Relaxed surfaces of SiReGa (P4/nmm)

Miller indices refer to the conventional cell with roughly a = 3.2 Å, c = 8.1 Å. A slab's termination, or an adsorbate's site, needn't be the most stable one. Unless it was free, the lattice is the bulk crystal's, which may come from another functional.

A (001) slab (4 Ga, 4 Re and 4 Si atoms), relaxed in r2SCAN:
12
Lattice="3.1891 0 0 0 3.1891 0 0 0 29.1943" pbc="T T F"
Ga 0.797 0.797 7.263
Re 2.392 2.392 8.773
Si 0.797 0.797 9.912
Si 2.392 2.392 11.259
Re 0.797 0.797 12.426
Ga 2.392 2.392 13.906
Ga 0.797 0.797 15.288
Re 2.392 2.392 16.769
Si 0.797 0.797 17.935
Si 2.392 2.392 19.282
Re 0.797 0.797 20.421
Ga 2.392 2.392 21.931

A (110) slab (10 Ga, 10 Re and 10 Si atoms), relaxed in r2SCAN:
30
Lattice="4.5101 0 0 0 8.0255 0 0 0 23.5401" pbc="T T F"
Ga 0 3.327 7.097
Ga 2.255 4.699 7.097
Si 0 0.686 7.312
Si 2.255 7.34 7.312
Re 2.255 1.832 7.371
Re 0 6.193 7.371
Si 2.255 0.68 9.529
Re 0 1.851 9.549
Ga 2.255 3.34 9.472
Ga 0 4.685 9.472
Re 2.255 6.174 9.549
Si 0 7.345 9.529
Si 0 0.675 11.77
Re 2.255 1.861 11.77
Ga 0 3.353 11.77
Ga 2.255 4.673 11.77
Re 0 6.164 11.77
Si 2.255 7.35 11.77
Si 2.255 0.68 14.011
Re 0 1.851 13.992
Re 2.255 6.174 13.992
Si 0 7.345 14.011
Ga 2.255 3.34 14.068
Ga 0 4.685 14.068
Si 0 0.686 16.229
Re 2.255 1.832 16.169
Re 0 6.193 16.169
Si 2.255 7.34 16.229
Ga 0 3.327 16.443
Ga 2.255 4.699 16.443

A (103) slab (10 Ga, 10 Re and 10 Si atoms), relaxed in r2SCAN:
30
Lattice="3.1891 0 0 0 12.4876 0 0 0 24.7882" pbc="T T F"
Si 2.392 2.742 7.449
Ga 2.392 11.281 7.381
Re 0.797 0.863 7.563
Ga 0.797 6.5 8.932
Ga 2.392 8.761 9.209
Re 2.392 4.422 9.267
Si 2.392 0.462 9.434
Si 0.797 2.539 9.398
Re 0.797 11.002 9.534
Ga 2.392 6.388 11.224
Re 2.392 2.056 11.337
Ga 0.797 4.266 11.373
Re 0.797 8.556 11.425
Si 2.392 10.507 11.378
Si 0.797 0.101 11.471
Si 2.392 8.042 13.317
Ga 2.392 3.877 13.415
Si 0.797 10.124 13.41
Re 2.392 12.075 13.363
Re 0.797 6.087 13.451
Ga 0.797 1.755 13.564
Re 2.392 9.629 15.254
Si 2.392 5.604 15.39
Si 0.797 7.681 15.354
Re 0.797 3.721 15.522
Ga 0.797 11.87 15.58
Ga 2.392 1.643 15.856
Re 2.392 7.281 17.225
Si 0.797 5.401 17.339
Ga 0.797 9.35 17.407
